Relaxed structures: P-3m1 CaO2H2(0001) on R-3c CaCO3(21-34)

7 cells of CaO2H2(0001) on 1 of CaCO3(21-34), with [1-100] along [01-1-1]; the film is strained by +4.8% and −1.9% in the plane and −1.1% along its normal. The learned potential PET-MAD placed the film on the substrate, for up to three pairs of terminations. DFT then relaxed up to 6 Å on each side of the interface, with the rest of the substrate held and the rest of the film rigid, and the same atoms of each slab alone.

The strained slab of P-3m1 CaO2H2(0001) alone (28 Ca, 56 H and 56 O atoms), relaxed in r2SCAN+rVV10:
140
Lattice="6.2966 0 0 -2.316 12.6335 0 0 0 32" pbc="T T F"
H 5.631 1.007 6.85
H 2.601 2.812 6.85
H -0.428 4.617 6.85
H 2.839 6.421 6.85
H -0.19 8.226 6.85
H 3.077 10.031 6.85
H 0.048 11.836 6.85
O 5.62 1.029 7.809
O 2.591 2.833 7.809
O -0.439 4.638 7.809
O 2.829 6.443 7.809
O -0.201 8.248 7.809
O 3.066 10.053 7.809
O 0.037 11.857 7.809
Ca 3.527 0.986 8.925
Ca 0.498 2.791 8.925
Ca 3.765 4.596 8.925
Ca 0.735 6.401 8.925
Ca 4.003 8.206 8.925
Ca 0.973 10.01 8.925
Ca -2.056 11.815 8.925
O 1.433 0.949 10.05
O 4.7 2.754 10.05
O 1.67 4.559 10.05
O 4.938 6.364 10.05
O 1.908 8.168 10.05
O -1.121 9.973 10.05
O 2.146 11.778 10.05
H 1.431 0.961 11.014
H 4.698 2.766 11.014
H 1.669 4.571 11.014
H 4.936 6.375 11.014
H 1.907 8.18 11.014
H -1.123 9.985 11.014
H 2.145 11.79 11.014
H 5.649 0.998 11.569
H 2.62 2.803 11.569
H -0.41 4.607 11.569
H 2.858 6.412 11.569
H -0.172 8.217 11.569
H 3.096 10.022 11.569
H 0.066 11.826 11.569
O 5.653 1.005 12.533
O 2.623 2.81 12.533
O -0.406 4.615 12.533
O 2.861 6.42 12.533
O -0.168 8.225 12.533
O 3.099 10.029 12.533
O 0.069 11.834 12.533
Ca 3.556 0.974 13.661
Ca 0.527 2.779 13.661
Ca 3.794 4.584 13.661
Ca 0.765 6.389 13.661
Ca 4.032 8.193 13.661
Ca 1.003 9.998 13.661
Ca -2.027 11.803 13.661
O 1.458 0.942 14.789
O 4.726 2.747 14.789
O 1.696 4.552 14.789
O 4.964 6.356 14.789
O 1.934 8.161 14.789
O -1.095 9.966 14.789
O 2.172 11.771 14.789
H 1.458 0.951 15.756
H 4.725 2.756 15.756
H 1.695 4.561 15.756
H 4.963 6.365 15.756
H 1.933 8.17 15.756
H -1.096 9.975 15.756
H 2.171 11.78 15.756
H 5.658 0.993 16.244
H 2.628 2.798 16.244
H -0.401 4.603 16.244
H 2.866 6.407 16.244
H -0.163 8.212 16.244
H 3.104 10.017 16.244
H 0.074 11.822 16.244
O 5.653 1.005 17.21
O 2.623 2.81 17.21
O -0.406 4.615 17.21
O 2.861 6.42 17.21
O -0.168 8.225 17.21
O 3.099 10.029 17.21
O 0.069 11.834 17.21
Ca 3.556 0.974 18.339
Ca 0.527 2.779 18.339
Ca 3.794 4.584 18.339
Ca 0.765 6.389 18.339
Ca 4.032 8.193 18.339
Ca 1.003 9.998 18.339
Ca -2.027 11.803 18.339
O 1.458 0.942 19.466
O 4.726 2.747 19.466
O 1.696 4.552 19.466
O 4.964 6.356 19.466
O 1.934 8.161 19.466
O -1.095 9.966 19.466
O 2.172 11.771 19.466
H 1.464 0.944 20.428
H 4.732 2.749 20.428
H 1.702 4.553 20.428
H 4.969 6.358 20.428
H 1.94 8.163 20.428
H -1.089 9.968 20.428
H 2.178 11.773 20.428
H 5.698 0.993 20.989
H 2.668 2.798 20.989
H -0.361 4.603 20.989
H 2.906 6.407 20.989
H -0.123 8.212 20.989
H 3.144 10.017 20.989
H 0.115 11.822 20.989
O 5.698 1.015 21.95
O 2.669 2.82 21.95
O -0.36 4.625 21.95
O 2.907 6.429 21.95
O -0.123 8.234 21.95
O 3.145 10.039 21.95
O 0.115 11.844 21.95
Ca 3.606 0.975 23.076
Ca 0.576 2.779 23.076
Ca 3.843 4.584 23.076
Ca 0.814 6.389 23.076
Ca 4.081 8.194 23.076
Ca 1.052 9.998 23.076
Ca -1.978 11.803 23.076
O 1.51 0.932 24.192
O 4.777 2.736 24.192
O 1.748 4.541 24.192
O 5.015 6.346 24.192
O 1.985 8.151 24.192
O -1.044 9.956 24.192
O 2.223 11.761 24.192
H 1.508 0.944 25.15
H 4.775 2.748 25.15
H 1.746 4.553 25.15
H 5.013 6.358 25.15
H 1.984 8.163 25.15
H -1.046 9.968 25.15
H 2.222 11.772 25.15
